Relaxed surfaces of Ag2CdSnTe2Se2 (C2)

Miller indices refer to the conventional cell with roughly a = 8.8 Å, b = 12.4 Å, c = 6.2 Å, beta = 135.0°. A slab's termination, or an adsorbate's site, needn't be the most stable one. Unless it was free, the lattice is the bulk crystal's, which may come from another functional.

A (11-1) slab (6 Ag, 3 Cd, 6 Se, 3 Sn and 6 Te atoms), relaxed in r2SCAN+rVV10 with the first 10 atoms held:
24
Lattice="6.2584 0 0 -3.0908 6.8902 0 0 0 30.439" pbc="T T F"
Ag 3.014 1.023 11.98
Se 1.528 5.94 12.83
Cd -0.115 3.956 13.5
Te 1.494 1.767 14.176
Sn 3.014 6.554 14.846
Se -1.758 4.553 15.507
Ag 2.976 2.59 16.363
Te 4.457 0.329 16.951
Ag -0.154 4.995 17.609
Se 1.451 3.023 18.459
Se 4.611 1.727 7.397
Te 1.483 4.423 8.218
Cd 0.213 6.833 8.704
Sn -0.136 2.453 9.232
Se 1.205 0.41 10.162
Ag 2.715 5.232 10.493
Te 4.515 3.267 11.36
Cd -0.2 1.055 19.088
Te -1.715 5.692 19.795
Sn 2.89 3.577 20.517
Se 4.314 1.479 21.098
Ag 0.242 5.836 21.616
Ag -0.186 2.888 22.17
Te 1.895 4.248 23.023

A (11-1) slab (8 Ag, 4 Cd, 8 Se, 4 Sn and 8 Te atoms), relaxed in r2SCAN+rVV10 with the first 10 atoms held:
32
Lattice="6.2584 0 0 -3.0908 6.8902 0 0 0 36.0687" pbc="T T F"
Sn 3.014 6.554 14.846
Se -1.758 4.553 15.507
Ag 2.976 2.59 16.363
Te 4.457 0.329 16.951
Ag -0.154 4.995 17.609
Se 1.451 3.023 18.459
Cd -0.192 1.039 19.13
Te -1.674 5.739 19.806
Sn 2.937 3.637 20.476
Se 4.423 1.635 21.137
Se 4.65 1.718 7.383
Te 1.483 4.466 8.191
Cd 0.217 6.874 8.726
Sn -0.107 2.477 9.218
Se 1.24 0.467 10.213
Ag 2.73 5.299 10.447
Te 4.51 3.309 11.313
Ag 3.093 1.061 12.049
Se 1.553 5.92 12.823
Cd -0.138 3.981 13.457
Te 1.468 1.797 14.216
Ag -0.235 6.578 21.992
Te 1.32 4.352 22.614
Ag -0.218 2.133 23.159
Se 1.369 0.175 24.134
Cd 2.928 5.064 24.766
Te 4.52 2.812 25.401
Sn 2.857 0.716 26.165
Se 1.179 5.5 26.763
Ag 0.191 2.968 27.25
Ag 6.039 0.025 27.812
Te 1.853 1.398 28.667

A (110) slab (6 Ag, 3 Cd, 6 Se, 3 Sn and 6 Te atoms), relaxed in r2SCAN+rVV10 with the first 11 atoms held:
24
Lattice="6.3413 0 0 3.1327 6.8712 0 0 0 30.5396" pbc="T T F"
Cd 3.095 5.387 11.49
Te 1.55 0.711 12.197
Ag 6.265 2.882 12.771
Se 7.908 4.833 13.599
Ag 6.228 6.719 14.324
Te 4.639 2.077 14.868
Sn 3.057 4.206 15.609
Se 4.547 6.203 16.277
Cd 6.228 1.365 17.062
Te 7.816 3.56 17.768
Ag 6.19 5.732 18.343
Se 2.094 2.066 7.845
Ag 0.231 0.498 8.353
Ag 6.626 3.283 9.167
Te 7.719 5.919 9.257
Sn 3.17 1.317 10.049
Se 4.633 3.338 10.717
Se 4.701 0.813 19.131
Ag 2.926 2.582 19.96
Te 4.442 4.91 20.323
Sn 6.164 0.231 21.217
Se 1.408 2.07 21.984
Cd 6.623 4.417 21.957
Te 7.757 6.482 23.34

A (130) slab (6 Ag, 3 Cd, 6 Se, 3 Sn and 6 Te atoms), relaxed in r2SCAN+rVV10 with the first 10 atoms held:
24
Lattice="6.3413 0 0 3.0569 11.2044 0 0 0 24.2338" pbc="T T F"
Sn 3.133 2.58 10.2
Te 4.715 0.364 10.617
Ag 6.228 9.363 11.253
Se 7.908 7.367 11.562
Ag 6.265 5.263 11.814
Te 1.55 3.093 12.395
Cd 6.303 0.837 12.874
Se 4.547 9.887 13.204
Sn 3.057 7.823 13.617
Te 4.639 5.607 14.034
Te 7.172 6.956 7.605
Se 2.047 2.461 7.909
Ag 6.8 4.425 8.554
Te 5.233 8.64 8.732
Ag 6.506 1.315 8.981
Cd 3.09 6.923 9.33
Se 4.558 4.685 9.865
Ag 6.646 10.351 14.717
Ag 3.006 3.42 14.763
Se 4.865 1.468 15.026
Cd 6.774 5.903 15.738
Te 8.067 8.351 15.978
Sn 0.987 1.468 16.087
Se 1.518 3.873 16.905

A (13-1) slab (6 Ag, 3 Cd, 6 Se, 3 Sn and 6 Te atoms), relaxed in r2SCAN+rVV10 with the first 10 atoms held:
24
Lattice="6.2584 0 0 -3.0139 11.3087 0 0 0 24.2248" pbc="T T F"
Sn 0.077 8.684 10.165
Te 1.724 10.841 10.63
Cd 3.129 1.768 11.134
Se 4.772 3.822 11.54
Ag 3.168 5.956 11.785
Te -1.571 8.212 12.321
Ag 3.206 10.466 12.936
Se 1.486 1.286 13.172
Sn 0 3.351 13.595
Te 1.648 5.508 14.06
Te 3.732 3.92 7.454
Se -1.412 8.834 8.093
Cd 3.603 6.536 8.591
Te 1.638 2.59 8.867
Ag -2.291 11.21 8.937
Ag -0.462 4.532 9.184
Se 1.286 6.432 9.857
Cd 0.045 7.681 14.662
Ag 3.485 1.039 14.817
Se 1.457 9.928 14.89
Ag 3.849 5.302 15.702
Sn -2.392 10.095 15.915
Te 5.04 2.894 15.996
Se -1.755 7.65 16.545

A (110) slab (12 Ag, 6 Cd, 12 Se, 6 Sn and 12 Te atoms), relaxed in r2SCAN+rVV10 with the first 24 atoms held:
48
Lattice="7.5517 0 0 2.2905 11.5398 0 0 0 31.1144" pbc="T T F"
Cd 3.555 5.189 11.49
Cd 8.476 10.958 11.49
Te 6.211 4.654 12.197
Te 3.58 10.424 12.197
Ag 2.591 1.265 12.771
Ag 7.512 7.034 12.771
Se 5.047 0.579 13.599
Se 2.417 6.349 13.599
Ag 6.066 2.891 14.324
Ag 3.436 8.661 14.324
Te 1.184 2.41 14.868
Te 6.105 8.18 14.868
Sn 2.465 4.733 15.609
Sn 7.386 10.503 15.609
Se 4.899 4.206 16.277
Se 2.269 9.976 16.277
Cd 1.195 0.67 17.062
Cd 6.116 6.44 17.062
Te 3.851 0.135 17.768
Te 1.221 5.905 17.768
Ag 5.152 2.516 18.343
Ag 2.522 8.286 18.343
Se 7.609 1.83 19.17
Se 4.978 7.6 19.17
Se 7.435 5.04 7.991
Se 5.044 10.523 7.974
Ag 0.546 0.007 8.492
Te 3.651 6.785 9.186
Ag 3.098 1.126 9.312
Te 5.949 1.261 9.326
Ag 8.504 6.911 9.363
Sn 7.401 3.572 9.942
Sn 4.838 9.084 10.072
Se 2.25 2.983 10.808
Se 7.308 8.716 10.775
Ag 0.85 4.217 19.911
Ag 5.913 9.916 19.912
Te 3.632 3.743 20.334
Te 8.671 9.542 20.399
Sn 5.096 5.953 21.135
Sn 0.175 0.315 21.236
Se 4.953 11.494 21.83
Cd 1.454 7.313 21.945
Cd 4.517 1.921 22.119
Se 7.376 5.293 22.064
Ag 4.642 9.169 22.613
Te 3.779 6.84 23.432
Te 6.678 1.268 23.565

A (001) slab (6 Ag, 3 Cd, 6 Se, 3 Sn and 6 Te atoms), relaxed in r2SCAN+rVV10 with the first 8 atoms held:
24
Lattice="7.5835 0 0 -2.2863 7.2306 0 0 0 25.6258" pbc="T T F"
Se 1.532 4.454 11.627
Cd -0.957 3.515 11.724
Ag 1.775 7.069 11.724
Se 6.482 0.859 11.82
Sn 0.096 0.002 13.938
Te 2.695 0.912 13.877
Ag 2.654 3.684 13.938
Te 5.309 4.48 13.999
Se 6.545 0.72 6.911
Se 1.515 4.372 7.511
Cd 2.176 6.92 7.859
Ag -0.708 2.965 8.012
Ag 7.319 0.237 9.315
Sn 2.742 3.513 9.533
Te 5.289 4.602 9.505
Te 2.54 0.765 9.578
Se 6.403 0.872 16.01
Cd 1.65 6.993 16.143
Se 1.312 4.361 16.186
Ag 6.236 3.565 16.471
Sn 3.335 3.357 17.39
Ag -1.755 7.019 17.648
Te 2.864 0.892 18.521
Te 5.265 4.635 18.83

A (33-1) slab (10 Ag, 5 Cd, 10 Se, 5 Sn and 10 Te atoms), relaxed in r2SCAN+rVV10 with the first 14 atoms held:
40
Lattice="7.5835 0 0 2.7518 13.8029 0 0 0 25.7332" pbc="T T F"
Sn 2.451 10.839 10.92
Te 2.298 1.603 11.266
Cd 6.367 12.954 11.575
Se 6.154 3.778 11.838
Ag 7.226 1.327 12.016
Te 2.367 5.771 12.347
Ag 3.734 3.408 12.794
Se 6.173 7.86 12.965
Sn 7.352 5.582 13.24
Te 2.367 10.149 13.585
Cd 3.684 7.697 13.895
Se 6.223 12.324 14.158
Ag 7.295 9.873 14.335
Te 7.267 0.514 14.666
Se 1.235 1.148 7.099
Te 5.094 2.76 7.735
Se 1.329 4.95 8.461
Ag 4.496 13.001 8.558
Ag 6.816 0.848 8.724
Sn 2.499 2.699 8.684
Te 5.144 7.156 8.839
Cd 6.382 4.726 9.301
Se 8.959 9.175 9.332
Ag 2.62 6.853 9.754
Te 5.104 10.912 10.057
Ag 6.858 8.449 10.554
Se 8.839 13.13 10.656
Ag 3.81 11.88 15.219
Se 3.596 2.644 15.31
Sn 4.657 0.296 15.638
Cd 1.042 2.659 15.574
Te 7.394 5.057 15.998
Ag 4.678 4.82 16.091
Se 3.736 7.17 16.467
Ag 8.817 7.338 16.656
Te 7.124 9.323 17.065
Se 3.755 11.334 17.756
Cd 8.791 11.405 17.822
Te 7.322 13.703 18.29
Sn 4.574 8.913 18.382

A (151) slab (12 Ag, 6 Cd, 12 Se, 6 Sn and 12 Te atoms), relaxed in r2SCAN+rVV10 with the first 19 atoms held:
48
Lattice="11.6759 0 0 -3.0558 11.2975 0 0 0 25.0188" pbc="T T F"
Se 9.993 0.435 10.457
Te 5.86 1.749 10.91
Ag 4.178 3.945 10.881
Ag 0.232 5.18 11.078
Se 1.789 3.037 11.493
Cd 7.65 6.652 11.723
Te 9.368 4.45 11.919
Sn 3.591 7.973 12.083
Se 5.153 5.932 12.298
Ag -0.662 9.442 12.721
Te 1.02 7.246 12.751
Ag 7.068 10.677 12.918
Se 8.625 8.534 13.334
Cd 5.867 0.852 13.563
Te 4.529 9.947 13.759
Sn 1.807 2.173 13.923
Se 3.369 0.132 14.138
Te 10.912 1.446 14.591
Ag 9.23 3.642 14.562
Te 1.654 2.582 7.308
Se 8.546 2.858 7.717
Ag -0.702 3.743 7.955
Sn -1.544 8.423 7.959
Te 3.774 4.243 8.066
Ag 7.71 5.133 8.202
Se -0.215 6.235 8.676
Cd 2.347 6.442 8.805
Te 7.564 7.604 9.033
Se 3.414 8.729 9.608
Ag 5.834 9.64 9.55
Cd 0.78 1.332 9.693
Ag 1.741 10.701 10.039
Te -0.895 10.211 10.087
Sn 8.44 2.452 10.222
Ag 5.232 4.824 14.833
Se 6.859 2.637 15.233
Cd 1.124 6.37 15.501
Te 2.729 4.01 15.739
Sn 8.648 7.512 15.727
Se -1.418 5.569 15.952
Ag 0.579 9.946 16.227
Ag 4.414 8.887 16.387
Te 6.152 6.742 16.613
Cd 7.659 11.057 16.757
Sn 6.235 0.717 16.99
Se 2.043 8.141 17.16
Te -1.93 9.401 17.457
Se 5.336 10.91 17.878

A (11-2) slab (8 Ag, 4 Cd, 8 Se, 4 Sn and 8 Te atoms), relaxed in r2SCAN+rVV10 with the first 12 atoms held:
32
Lattice="7.5835 0 0 -0.3279 11.6713 0 0 0 24.9226" pbc="T T F"
Te 7.527 0.975 10.482
Ag 4.871 1.689 10.84
Se 6.085 8.481 11.128
Ag 3.665 9.389 11.604
Te 4.912 4.231 11.948
Sn 2.314 5.096 12.237
Se 3.749 0.1 12.686
Cd 1.26 1.006 12.952
Te 2.229 7.666 13.224
Ag 7.158 8.379 13.583
Se 1.116 3.5 13.871
Ag 6.279 4.408 14.347
Se 5.815 9.512 7.422
Te 5.442 6.923 7.494
Se 4.272 1.954 8.234
Cd 3.714 11.163 8.368
Ag 3.171 6.383 8.865
Te 2.201 9.038 9.123
Ag 2.101 2.256 9.465
Sn 7.288 10.034 9.575
Se 1.26 4.924 9.89
Cd 6.282 6.016 10.13
Te 7.063 10.934 14.54
Sn 4.815 0.179 15.071
Se 5.966 6.862 15.304
Cd 3.411 7.501 15.797
Ag 2.829 3.929 15.863
Ag 1.411 10.521 16.221
Te 5.148 2.618 16.312
Se 3.755 10.05 16.774
Sn 6.84 5.398 17.262
Te 2.032 5.887 17.603

A (51-3) slab (12 Ag, 6 Cd, 12 Se, 6 Sn and 12 Te atoms), relaxed in r2SCAN+rVV10 with the first 18 atoms held:
48
Lattice="7.5517 0 0 -2.1577 18.439 0 0 0 24.5884" pbc="T T F"
Ag -0.098 2.106 10.415
Se 4.997 1.067 10.687
Cd 1.499 9.446 10.886
Te 6.395 8.581 11.072
Sn 2.791 17.002 11.303
Se 0.356 16.173 11.498
Ag 6.539 5.908 11.772
Te 3.87 5.211 11.977
Ag 0.103 13.587 12.158
Se 5.198 12.547 12.43
Cd 3.859 2.488 12.629
Te 1.203 1.622 12.815
Sn 5.15 10.043 13.046
Se 2.716 9.215 13.242
Ag -0.81 17.389 13.516
Te 4.072 16.692 13.721
Ag 2.463 6.628 13.902
Se 0.006 5.589 14.174
Te 3.878 3.999 7.51
Se 0.048 15.14 7.498
Te 0.724 0.943 7.899
Se 5.176 11.629 7.855
Cd 6.431 3.14 8.108
Sn -0.469 13.033 8.634
Se 2.515 8.052 8.829
Ag 3.014 1.781 9.089
Ag 4.661 9.469 9.15
Te 3.924 15.693 9.218
Cd -1.071 16.873 9.224
Sn 2.697 5.577 9.5
Se 0.218 4.881 9.695
Ag 4.33 13.064 9.921
Te 1.598 12.184 10.23
Cd 4.092 13.933 14.406
Ag 0.977 10.553 14.621
Te 1.417 13.242 14.646
Sn -0.014 3.067 14.792
Se 5.078 2.345 15.019
Ag 2.193 18.196 14.995
Cd 5.41 6.317 15.366
Te 6.253 9.346 15.483
Sn -0.064 15.481 15.62
Ag -1.233 11.961 16
Ag 3.386 4.021 16.095
Se -0.109 18.111 16.114
Te 3.134 6.627 16.66
Se 5.467 14.233 16.657
Te 1.418 2.31 17.025

A (041) slab (20 Ag, 10 Cd, 20 Se, 10 Sn and 20 Te atoms), relaxed in r2SCAN+rVV10 with the first 24 atoms held:
80
Lattice="11.6139 0 0 -4.876 16.6122 0 0 0 27.1026" pbc="T T F"
Te 4.983 0.428 12.233
Te 8.352 8.734 12.233
Te 6.553 4.565 12.302
Te -1.692 12.871 12.302
Cd 9.147 3.513 12.353
Ag -0.727 7.644 12.439
Cd 0.902 11.819 12.353
Ag 2.642 15.95 12.439
Ag 11.464 0.124 13.409
Ag 3.219 8.43 13.409
Sn 1.594 4.253 13.502
Se -0.79 5.237 13.494
Sn 4.963 12.559 13.502
Se 2.579 13.544 13.494
Se 9.001 1.168 13.603
Se 0.756 9.474 13.603
Te 3.314 6.004 14.75
Te 6.683 14.311 14.75
Te 1.515 1.835 14.819
Te 4.884 10.141 14.819
Cd 4.109 0.783 14.869
Cd 7.478 9.089 14.869
Ag 5.848 4.914 14.955
Ag -2.396 13.22 14.955
Te 1.881 2.636 6.889
Te 3.089 5.151 6.969
Sn 8.376 1.249 7.921
Cd 3.909 1.209 8.024
Ag 5.523 4.897 8.129
Se -2.48 10.374 8.276
Se 7.23 6.79 8.514
Se 6.072 2.394 8.624
Ag -1.735 12.724 8.614
Se -1.112 15.167 8.603
Ag 9.234 5.334 9.153
Ag 1.092 13.905 9.199
Ag 1.059 2.142 9.456
Sn -0.467 9.488 9.467
Cd 2.783 5.988 9.629
Te 1.665 11.283 9.62
Te 9.972 2.819 9.742
Te -0.041 6.853 9.735
Te 3.229 15.546 9.693
Cd 5.708 14.693 10.427
Ag 4.079 10.357 10.584
Ag -3.203 11.121 10.783
Ag 4.833 2.891 10.94
Se -4.071 16.482 10.897
Sn 6.608 6.977 10.954
Se 4.15 7.829 10.959
Se 2.369 3.811 11.076
Se 5.866 12.156 11.052
Sn -1.755 15.383 11.121
Se 5.992 2.395 15.631
Se 7.59 6.687 15.933
Ag -1.551 5.415 16.015
Sn 8.352 1.426 16.109
Sn -0.072 9.78 16.072
Se -2.427 10.821 16.109
Ag 2.431 13.585 16.083
Se -1.114 15.163 16.238
Cd 2.415 6.873 17.289
Ag 0.489 2.516 17.367
Ag 4.646 3.544 17.465
Te -0.269 7.413 17.496
Te 1.829 11.259 17.462
Cd 5.634 14.376 17.487
Ag 4.967 10.41 17.573
Te 3.059 15.725 17.606
Te 9.511 3.322 17.674
Sn 6.048 5.947 17.901
Cd 0.242 13.499 17.932
Ag -3.155 12.33 18.204
Se -4.685 16.592 18.258
Se 4.469 7.958 18.38
Sn -2.292 16.003 18.466
Se 2.444 3.634 18.752
Se 5.988 12.286 18.889
Te 3.82 1.618 19.631
Te -1.557 13.799 19.972

A (041) slab (28 Ag, 14 Cd, 28 Se, 14 Sn and 28 Te atoms), relaxed in r2SCAN+rVV10 with the first 24 atoms held:
112
Lattice="11.6139 0 0 -4.876 16.6122 0 0 0 32.1357" pbc="T T F"
Te 3.314 6.004 14.75
Te 6.683 14.311 14.75
Te 1.515 1.835 14.819
Te 4.884 10.141 14.819
Cd 4.109 0.783 14.869
Cd 7.478 9.089 14.869
Ag 5.848 4.914 14.955
Ag -2.396 13.22 14.955
Ag 9.794 5.7 15.926
Ag 1.55 14.006 15.926
Sn 8.169 1.523 16.019
Se 5.786 2.507 16.01
Sn -0.076 9.829 16.019
Se -2.459 10.814 16.01
Se 7.332 6.744 16.12
Se -0.913 15.05 16.12
Te 9.89 3.274 17.266
Te -0.154 7.411 17.336
Te 1.645 11.581 17.266
Te 3.215 15.717 17.336
Cd 2.44 6.359 17.386
Cd 5.809 14.665 17.386
Ag 0.81 2.184 17.472
Ag 4.179 10.49 17.472
Te 2.085 2.568 6.91
Te 3.304 5.069 7.031
Sn 8.312 1.414 7.827
Cd 4.073 1.195 8.172
Ag 5.703 4.729 8.27
Se -2.42 10.334 8.409
Se 7.292 6.752 8.539
Se -1.111 15.162 8.709
Ag -1.645 12.68 8.755
Se 6.162 2.315 9.08
Ag 9.323 5.317 9.139
Te 3.422 15.399 9.202
Ag 1.1 13.907 9.304
Te 0.121 6.806 9.372
Ag 1.204 2.081 9.452
Te 10.104 2.779 9.625
Cd 2.885 5.93 9.678
Sn -0.444 9.452 9.703
Te 1.703 11.275 9.677
Cd 5.717 14.791 10.559
Ag 4.084 10.348 10.676
Ag 8.325 11.185 10.823
Sn 6.64 6.968 10.962
Se 4.189 7.809 11.019
Se -4.028 16.538 11.047
Se 5.834 12.216 11.14
Se 2.412 3.773 11.155
Sn -1.724 15.387 11.227
Ag 4.827 2.87 11.475
Ag -0.658 7.629 11.948
Ag 2.953 15.884 11.869
Cd 9.311 3.485 12.212
Te 8.365 8.742 12.226
Te 5.173 0.271 12.331
Te -1.648 12.852 12.317
Te 6.734 4.616 12.39
Cd 1.051 11.899 12.423
Se -0.796 5.365 13.409
Ag 3.121 8.467 13.438
Ag 11.291 0.184 13.516
Se 8.86 1.182 13.508
Sn 1.547 4.285 13.528
Se 0.665 9.486 13.506
Se 2.648 13.698 13.463
Sn 4.953 12.563 13.568
Ag 4.752 2.98 18.429
Sn 6.561 7.064 18.536
Se 4.168 8.049 18.517
Ag 8.174 11.214 18.455
Sn -1.765 15.403 18.519
Se -4.135 16.393 18.529
Se 5.706 12.293 18.644
Se 2.296 4.014 18.656
Te 4.747 0.582 19.804
Cd 0.563 12.055 19.818
Te 6.409 4.664 19.869
Te 8.082 8.877 19.89
Te -2.026 13.077 19.928
Ag 2.534 16.526 19.898
Cd 9.03 3.673 20.014
Ag -1.042 7.664 20.016
Se 2.466 13.755 20.423
Sn 4.716 12.64 21.024
Se 9.29 1.282 21.052
Sn 1.512 4.268 21.124
Ag 4.209 7.895 21.139
Se 0.239 9.811 21.117
Ag -4.723 16.412 21.121
Se -0.849 5.34 21.213
Ag 5.906 5.666 22.387
Ag -3.175 13.93 22.381
Ag 1.224 14.845 22.444
Cd 3.969 1.068 22.547
Te 1.309 1.896 22.573
Cd 7.077 9.036 22.628
Te 4.422 10.297 22.584
Te 3.117 5.888 22.738
Te 5.808 14.472 22.722
Sn 7.457 0.643 22.802
Cd 1.949 8.537 22.78
Se 5.949 2.682 23.051
Ag -1.633 7.057 23.165
Se -3.27 11.314 23.235
Sn -0.857 10.725 23.338
Se -1.198 15.057 23.697
Se 7.519 6.888 23.901
Te 0.347 13.057 24.437
Te 0.034 8.581 24.826

A (041) slab (28 Ag, 14 Cd, 28 Se, 14 Sn and 28 Te atoms), relaxed in r2SCAN+rVV10 with the first 24 atoms held:
112
Lattice="11.6139 0 0 -4.876 16.6122 0 0 0 32.1357" pbc="T T F"
Te 3.314 6.004 14.75
Te 6.683 14.311 14.75
Te 1.515 1.835 14.819
Te 4.884 10.141 14.819
Cd 4.109 0.783 14.869
Cd 7.478 9.089 14.869
Ag 5.848 4.914 14.955
Ag -2.396 13.22 14.955
Ag 9.794 5.7 15.926
Ag 1.55 14.006 15.926
Sn 8.169 1.523 16.019
Se 5.786 2.507 16.01
Sn -0.076 9.829 16.019
Se -2.459 10.814 16.01
Se 7.332 6.744 16.12
Se -0.913 15.05 16.12
Te 9.89 3.274 17.266
Te -0.154 7.411 17.336
Te 1.645 11.581 17.266
Te 3.215 15.717 17.336
Cd 2.44 6.359 17.386
Cd 5.809 14.665 17.386
Ag 0.81 2.184 17.472
Ag 4.179 10.49 17.472
Te 2.074 2.578 6.92
Te 3.29 5.08 7.045
Sn 8.317 1.429 7.837
Cd 4.067 1.209 8.171
Ag 5.689 4.737 8.276
Se -2.455 10.373 8.355
Se 7.281 6.754 8.55
Ag -1.676 12.712 8.678
Se -1.093 15.173 8.712
Se 6.158 2.322 9.081
Ag 9.338 5.352 9.158
Te 3.433 15.42 9.214
Te 0.1 6.867 9.345
Ag 1.115 13.915 9.298
Ag 1.198 2.087 9.464
Te 10.103 2.8 9.631
Te 1.707 11.289 9.646
Cd 2.823 5.961 9.68
Sn -0.515 9.519 9.756
Cd 5.731 14.775 10.54
Ag 4.076 10.365 10.668
Ag -3.25 11.177 10.795
Sn 6.613 6.969 10.965
Se 4.167 7.822 11.018
Se -4.023 16.531 11.047
Se 5.854 12.208 11.145
Se 2.409 3.785 11.158
Sn -1.723 15.374 11.225
Ag 4.819 2.866 11.47
Ag 2.941 15.871 11.879
Ag -0.686 7.612 11.95
Cd 9.3 3.482 12.214
Te 8.344 8.739 12.225
Te 5.167 0.268 12.334
Te -1.637 12.842 12.323
Te 6.724 4.614 12.391
Cd 1.07 11.884 12.386
Se -0.802 5.351 13.419
Ag 3.112 8.471 13.436
Ag 11.295 0.184 13.507
Se 8.859 1.178 13.516
Sn 1.544 4.285 13.527
Se 0.654 9.484 13.513
Se 2.647 13.686 13.469
Sn 4.956 12.561 13.561
Ag 4.759 2.978 18.425
Ag 8.171 11.219 18.444
Sn 6.56 7.066 18.531
Se 4.168 8.048 18.525
Sn -1.768 15.405 18.514
Se -4.137 16.394 18.538
Se 2.299 4.011 18.665
Se 5.705 12.293 18.654
Te 4.744 0.581 19.81
Cd 0.565 12.046 19.81
Te 6.409 4.666 19.874
Te 8.092 8.878 19.877
Te -2.022 13.075 19.92
Ag 2.527 16.514 19.901
Cd 9.025 3.655 20.001
Ag -1.042 7.642 20.009
Se 2.471 13.743 20.424
Se 9.289 1.267 21.049
Sn 4.721 12.635 21.033
Sn 1.499 4.259 21.125
Ag 4.189 7.881 21.14
Se 0.211 9.81 21.12
Ag -4.722 16.398 21.127
Se -0.864 5.326 21.218
Ag 5.851 5.637 22.399
Ag -3.178 13.9 22.365
Ag 1.185 14.848 22.397
Cd 3.957 1.116 22.541
Te 1.292 1.895 22.587
Cd 7.083 9.033 22.595
Te 4.421 10.287 22.588
Te 5.812 14.466 22.738
Sn 7.457 0.636 22.804
Te 3.08 5.891 22.751
Cd 1.939 8.559 22.772
Se 5.956 2.689 23.057
Ag -1.605 7.053 23.16
Sn -0.872 10.721 23.346
Se -3.288 11.304 23.276
Se -1.194 15.051 23.672
Se 7.531 6.863 23.841
Te 0.337 13.055 24.428
Te 0.036 8.58 24.832

A (20-1) slab (6 Ag, 3 Cd, 6 Se, 3 Sn and 6 Te atoms), relaxed in r2SCAN+rVV10 with the first 8 atoms held:
24
Lattice="7.5517 0 0 -2.3596 7.1736 0 0 0 25.6445" pbc="T T F"
Se 0.076 2.486 11.704
Ag 2.532 3.56 11.693
Se 2.785 6.23 11.681
Sn 5.22 7.081 11.693
Te 3.833 2.507 13.903
Cd -1.062 3.393 13.933
Ag 1.618 6.918 13.933
Te -1.051 6.192 13.963
Se 0.204 2.643 6.894
Se 2.486 6.204 7.209
Ag 7.048 0.32 7.846
Sn 2.064 3.852 8.11
Ag -0.54 3.422 9.302
Te -0.998 6.22 9.431
Cd 3.986 0.085 9.521
Te 4.209 2.854 9.511
Se 0.21 2.484 16.075
Se 2.761 6.056 16.12
Sn 2.591 3.488 16.184
Ag -2.13 6.844 16.475
Ag -1.288 3.962 17.572
Cd 0.947 7.053 17.734
Te 3.922 2.589 18.383
Te -1.297 6.239 18.979
